Relaxed point defects in Fe5Ge2 (R-3m)

Each is one defect in a periodic cell, named by the atoms that it adds and removes. Nearby atoms may have rearranged, and its site needn't be the most stable one. Unless it was free, the lattice is the bulk crystal's, which may come from another functional.

One Fe vacancy (Fe54Ge22, net moment 136.9 μB), relaxed in r2SCAN:
76
Lattice="-8.1923 -2.3649 5.9773 -2.0481 -8.2772 -5.9773 8.1923 -7.0947 0" pbc="T T T"
Ge 4.143 -14.218 -4.919
Ge 2.068 -10.66 -4.918
Fe 2.069 -13.02 -4.302
Fe 6.143 -12.996 -4.264
Fe 0.02 -9.473 -4.275
Fe -2.044 -8.285 -3.586
Fe 2.045 -15.367 -3.542
Fe 0.011 -11.835 -3.537
Fe 4.092 -11.815 -3.54
Fe 2.058 -8.28 -3.536
Fe 0.002 -14.179 -2.439
Fe -2.043 -10.652 -2.445
Fe 2.059 -10.645 -2.431
Fe 6.137 -10.639 -2.436
Fe -4.093 -7.098 -2.446
Fe 0.002 -7.102 -2.441
Fe 0.011 -16.543 -1.706
Fe -2.051 -13.022 -1.666
Fe 2.057 -13.006 -1.667
Fe -4.086 -9.465 -1.702
Fe 0.002 -9.467 -1.695
Fe 4.114 -9.443 -1.67
Fe -2.047 -5.917 -1.709
Fe 2.044 -5.919 -1.667
Ge -2.051 -15.422 -1.059
Ge -4.106 -11.832 -1.06
Ge -0.003 -11.835 -1.059
Ge 4.109 -11.812 -1.064
Ge -6.129 -8.278 -1.064
Ge -2.045 -8.277 -1.082
Ge 2.055 -8.282 -1.057
Ge 6.192 -8.247 -1.059
Ge -0.004 -4.738 -1.064
Fe -4.072 -14.227 -0.003
Fe -0.022 -14.234 -0.003
Fe 2.044 -10.651 0.006
Fe -6.187 -10.647 0.005
Fe -2.053 -10.641 -0.005
Fe -4.092 -7.086 -0.006
Fe 0.005 -7.096 0.005
Fe 4.139 -7.09 -0.005
Fe -2.026 -3.503 0.003
Fe 2.024 -3.51 0.003
Ge -2.044 -12.999 1.064
Ge -8.24 -9.489 1.059
Ge -4.103 -9.455 1.057
Ge -0.003 -9.459 1.082
Ge 4.081 -9.458 1.064
Ge -6.157 -5.925 1.064
Ge -2.045 -5.901 1.059
Ge 2.058 -5.905 1.06
Ge 0.003 -2.315 1.059
Fe -4.092 -11.817 1.667
Fe -0.001 -11.82 1.709
Fe -6.162 -8.293 1.67
Fe -2.05 -8.27 1.695
Fe 2.038 -8.271 1.702
Fe -4.105 -4.73 1.667
Fe 0.003 -4.715 1.666
Fe -2.059 -1.194 1.706
Fe -2.05 -10.634 2.441
Fe 2.045 -10.638 2.446
Fe -8.185 -7.098 2.436
Fe -4.107 -7.092 2.431
Fe -0.005 -7.084 2.445
Fe -2.05 -3.558 2.439
Fe -4.106 -9.457 3.536
Fe -6.14 -5.922 3.54
Fe -2.059 -5.902 3.537
Fe -4.093 -2.37 3.542
Fe -0.004 -9.452 3.586
Fe -2.068 -8.264 4.275
Fe -8.191 -4.741 4.264
Fe -4.117 -4.717 4.302
Ge -4.116 -7.077 4.918
Ge -6.191 -3.518 4.919

One Ge vacancy (Fe55Ge21, net moment 140.5 μB), relaxed in r2SCAN:
76
Lattice="-8.1923 -2.3649 5.9773 -2.0481 -8.2772 -5.9773 8.1923 -7.0947 0" pbc="T T T"
Fe -2.053 -8.277 -5.906
Ge 4.082 -14.167 -4.894
Ge 2.024 -10.644 -4.884
Fe 2.027 -13.009 -4.242
Fe 6.145 -13.003 -4.231
Fe -0.015 -9.437 -4.23
Fe 2.065 -15.377 -3.536
Fe -0.014 -11.813 -3.534
Fe 4.091 -11.801 -3.541
Fe 2.039 -8.258 -3.506
Fe -2.043 -8.261 -3.377
Fe -0.008 -14.202 -2.432
Fe -2.05 -10.649 -2.405
Fe 2.047 -10.624 -2.414
Fe 6.146 -10.629 -2.412
Fe -4.109 -7.076 -2.419
Fe 0.008 -7.072 -2.362
Fe 0.011 -16.563 -1.698
Fe -2.052 -13.038 -1.697
Fe 2.022 -12.992 -1.729
Fe -4.02 -9.402 -1.652
Fe -0.049 -9.423 -1.693
Fe 4.077 -9.442 -1.662
Fe -2.057 -5.949 -1.696
Fe 2.074 -5.888 -1.662
Ge -2.035 -15.388 -1.06
Ge -4.08 -11.799 -1.055
Ge -0.002 -11.814 -1.068
Ge 4.078 -11.807 -1.069
Ge -6.138 -8.27 -1.065
Ge -0.009 -4.778 -1.05
Ge 6.145 -8.295 -1.027
Ge 1.995 -8.246 -1.042
Fe -2.02 -8.25 -0.72
Fe -4.089 -14.165 -0.022
Fe 0.004 -14.181 0.014
Fe -2.022 -10.667 0.028
Fe -6.115 -10.624 0.04
Fe 2.013 -10.581 0.038
Fe -4.115 -7.053 0.01
Fe 4.052 -7.106 -0.001
Fe -2.028 -3.61 0.032
Fe 2.019 -3.583 -0.003
Ge -4.032 -9.408 1.024
Ge -0.068 -9.319 0.971
Ge -1.959 -6.056 0.95
Ge -2.042 -12.998 1.095
Ge -8.2 -9.454 1.111
Ge 4.132 -9.466 1.088
Ge -6.125 -5.897 1.066
Ge 2.01 -5.938 1.078
Ge 0.007 -2.357 1.094
Fe 0.031 -11.766 1.647
Fe -4.025 -4.748 1.65
Fe -4.116 -11.794 1.666
Fe -6.143 -8.283 1.683
Fe 2.066 -8.304 1.705
Fe -0.017 -4.725 1.701
Fe -2.022 -1.159 1.697
Fe -2.056 -8.29 1.907
Fe 0.022 -7.095 2.411
Fe -2.041 -10.674 2.474
Fe 2.088 -10.65 2.464
Fe -8.183 -7.074 2.456
Fe -4.115 -7.076 2.458
Fe -2.036 -3.53 2.459
Fe -4.098 -9.461 3.538
Fe 0.017 -9.473 3.543
Fe -6.133 -5.896 3.543
Fe -2.048 -5.911 3.503
Fe -4.069 -2.362 3.571
Fe -2.043 -8.285 4.34
Fe -8.182 -4.74 4.334
Fe -4.079 -4.724 4.329
Ge -4.08 -7.085 4.94
Ge -6.137 -3.544 4.945
